Relaxed structures: P6/mmm NbAu2(11-20) on Pm-3m LaZn(100)

3 cells of NbAu2(11-20) on 5 of LaZn(100), with [0001] along [012]; the film is strained by +3.7% and +1.9% in the plane and −2.5% along its normal. The learned potential PET-MAD placed the film on the substrate, for up to three pairs of terminations. DFT then relaxed up to 6 Å on each side of the interface, with the rest of the substrate held and the rest of the film rigid, and the same atoms of each slab alone.

The interface (30 Au, 20 La, 15 Nb and 20 Zn atoms), relaxed in r2SCAN+rVV10:
85
Lattice="3.7364 7.4728 0 -7.4728 3.7364 0 0 0 38.4" pbc="T T F"
La -3.738 3.726 7.513
La -0.001 3.726 7.513
La -3.738 7.463 7.513
La -0.001 7.463 7.513
La -3.738 11.199 7.513
Zn -1.865 1.863 9.139
Zn -5.602 5.599 9.139
Zn -1.865 5.599 9.139
Zn 1.871 5.599 9.139
Zn -1.865 9.336 9.139
La -3.738 3.735 11.092
La -0.001 3.735 11.092
La -3.738 7.472 11.092
La -0.001 7.472 11.092
La 3.735 7.472 11.092
Zn -1.868 1.868 12.885
Zn -5.605 5.605 12.885
Zn -1.868 5.605 12.885
Zn 1.868 5.605 12.885
Zn -1.868 9.341 12.885
La 0 0 14.753
La -3.736 3.736 14.753
La 0 3.736 14.753
La -3.736 7.473 14.753
La 0 7.473 14.753
Zn 1.881 5.573 16.408
Zn -1.63 1.928 16.62
Zn -1.919 9.347 16.582
Zn -2.059 5.613 16.729
Zn -5.619 5.567 16.819
La 0.024 7.478 17.887
La -3.585 10.967 18.491
La -3.476 3.638 18.619
La -4.133 7.735 18.562
La -0.146 3.711 18.873
Zn -1.631 8.966 19.75
Zn -2.049 6.223 19.829
Zn -5.453 5.377 19.853
Zn -1.73 1.331 20.029
Zn 1.244 6.114 20.109
Au 1.844 4.101 21.576
Au 0.282 1.818 21.729
Au -2.216 3.208 21.657
Au 3.024 6.734 21.735
Au 0.233 8.095 21.652
Nb -5.223 3.214 21.821
Au -0.673 5.466 21.824
Nb -3.816 5.578 21.905
Nb -2.725 8.045 21.931
Nb -1.487 1.205 23.991
Nb -0.183 3.664 24.009
Au -5.805 4.98 24.033
Nb 1.046 6.216 24.036
Au -0.834 8.704 24.048
Au -3.344 3.72 24.07
Au -2.068 6.209 24.072
Au -4.552 7.455 24.061
Au -3.276 9.947 24.083
Au 0.399 1.858 26.308
Nb -5.181 3.086 26.309
Au -2.039 3.078 26.308
Au 1.645 4.349 26.308
Nb -3.936 5.577 26.309
Au -0.793 5.569 26.308
Au 2.89 6.839 26.308
Nb -2.69 8.068 26.309
Au 0.452 8.059 26.308
Au -3.33 3.72 28.536
Au -5.784 4.949 28.537
Au -2.085 6.21 28.536
Au -4.538 7.439 28.537
Au -0.839 8.701 28.536
Au -3.293 9.93 28.537
Nb -1.448 1.22 28.669
Nb -0.202 3.711 28.669
Nb 1.043 6.202 28.669
Nb -5.179 3.087 30.644
Nb -3.933 5.578 30.644
Nb -2.688 8.069 30.644
Au 0.504 1.812 30.924
Au -2.139 3.136 30.923
Au 1.749 4.303 30.924
Au -0.893 5.627 30.923
Au 2.995 6.793 30.924
Au 0.352 8.118 30.923

The strained slab of P6/mmm NbAu2(11-20) alone (30 Au and 15 Nb atoms), relaxed in r2SCAN+rVV10:
45
Lattice="3.7364 7.4728 0 -7.4728 3.7364 0 0 0 22.4" pbc="T T F"
Au 0.486 1.804 6.604
Au -2.111 3.103 6.602
Au 1.732 4.295 6.604
Au -0.866 5.594 6.602
Au 2.977 6.786 6.604
Au 0.38 8.085 6.602
Nb -5.17 3.074 6.897
Nb -3.925 5.565 6.897
Nb -2.679 8.056 6.897
Nb -1.436 1.207 8.842
Nb -0.19 3.698 8.842
Nb 1.055 6.189 8.842
Au -3.316 3.703 8.971
Au -5.782 4.936 8.97
Au -2.071 6.194 8.971
Au -4.536 7.426 8.97
Au -0.825 8.685 8.971
Au -3.291 9.917 8.97
Au 0.408 1.843 11.201
Nb -5.173 3.071 11.203
Au -2.03 3.063 11.201
Au 1.653 4.334 11.201
Nb -3.927 5.562 11.203
Au -0.784 5.554 11.201
Au 2.899 6.825 11.201
Au 0.461 8.045 11.201
Nb -2.682 8.053 11.203
Au -3.321 3.705 13.43
Au -5.775 4.934 13.431
Au -2.076 6.196 13.43
Au -4.53 7.425 13.431
Au -0.83 8.687 13.43
Au -3.284 9.916 13.431
Nb -1.439 1.206 13.563
Nb -0.194 3.696 13.563
Nb 1.052 6.187 13.563
Nb -5.17 3.072 15.537
Nb -3.925 5.563 15.537
Nb -2.679 8.054 15.537
Au 0.512 1.797 15.817
Au -2.13 3.122 15.817
Au 1.758 4.288 15.817
Au -0.884 5.613 15.817
Au 3.003 6.779 15.817
Au 0.361 8.104 15.817

The interface (30 Au, 20 La, 15 Nb and 20 Zn atoms), relaxed in r2SCAN+rVV10:
85
Lattice="3.7364 7.4728 0 -7.4728 3.7364 0 0 0 38.4" pbc="T T F"
Zn -1.862 1.861 6.938
Zn -5.598 5.598 6.938
Zn -1.862 5.598 6.938
Zn 1.875 5.598 6.938
Zn -1.862 9.334 6.938
La -3.733 3.729 8.603
La 0.003 3.729 8.603
La -3.733 7.466 8.603
La 0.003 7.466 8.603
La -3.733 11.202 8.603
Zn -1.861 1.869 10.463
Zn -5.597 5.605 10.463
Zn -1.861 5.605 10.463
Zn 1.876 5.605 10.463
Zn -1.861 9.342 10.463
La 0 0 12.329
La -3.736 3.736 12.329
La 0 3.736 12.329
La -3.736 7.473 12.329
La 0 7.473 12.329
Zn -1.868 1.868 14.198
Zn -5.605 5.605 14.198
Zn -1.868 5.605 14.198
Zn 1.868 5.605 14.198
Zn -1.868 9.341 14.198
La 0.004 7.467 15.905
La -3.782 7.508 16.035
La -3.692 11.185 16.032
La -3.713 3.744 16.091
La -0.015 3.747 16.093
Zn -1.871 1.628 17.791
Zn -5.604 5.61 17.849
Zn 1.824 5.761 17.806
Zn -1.86 5.904 17.83
Zn -1.827 9.2 17.781
La -0.346 3.685 19.656
La -3.392 3.856 19.661
La 0.002 7.523 19.772
La -7.148 3.611 19.86
La -4.077 7.587 19.875
Au 2.316 6.229 22.124
Au -2.411 8.635 22.168
Au -0.145 1.323 22.337
Au -5.053 3.668 22.279
Au 1.24 3.708 22.293
Au -3.692 6.06 22.336
Nb -0.776 6.122 22.506
Nb -1.905 3.686 22.581
Nb 0.65 8.71 22.552
Nb -5.65 5.549 24.527
Au 1.205 6.782 24.619
Au -1.285 8.045 24.635
Nb -4.357 8.109 24.568
Nb -3.203 10.491 24.573
Au -1.341 1.829 24.719
Au -3.805 3.071 24.651
Au -0.029 4.303 24.651
Au -2.493 5.541 24.715
Au -0.018 1.186 26.906
Au -5.053 3.702 26.906
Nb -1.915 3.685 26.907
Au 1.227 3.676 26.906
Au -3.808 6.193 26.906
Nb -0.67 6.176 26.907
Au 2.473 6.167 26.906
Au -2.562 8.684 26.906
Nb 0.576 8.667 26.907
Au -1.31 1.827 29.134
Au -3.763 3.057 29.135
Au -0.064 4.318 29.134
Au -2.518 5.547 29.135
Au 1.182 6.809 29.134
Au -1.272 8.038 29.135
Nb -5.654 5.556 29.267
Nb -4.409 8.046 29.267
Nb -3.163 10.537 29.267
Nb -1.913 3.686 31.242
Nb -0.667 6.177 31.242
Nb 0.578 8.668 31.242
Au -0.118 1.244 31.521
Au -4.949 3.656 31.522
Au 1.128 3.735 31.521
Au -3.703 6.147 31.522
Au 2.373 6.226 31.521
Au -2.458 8.638 31.522
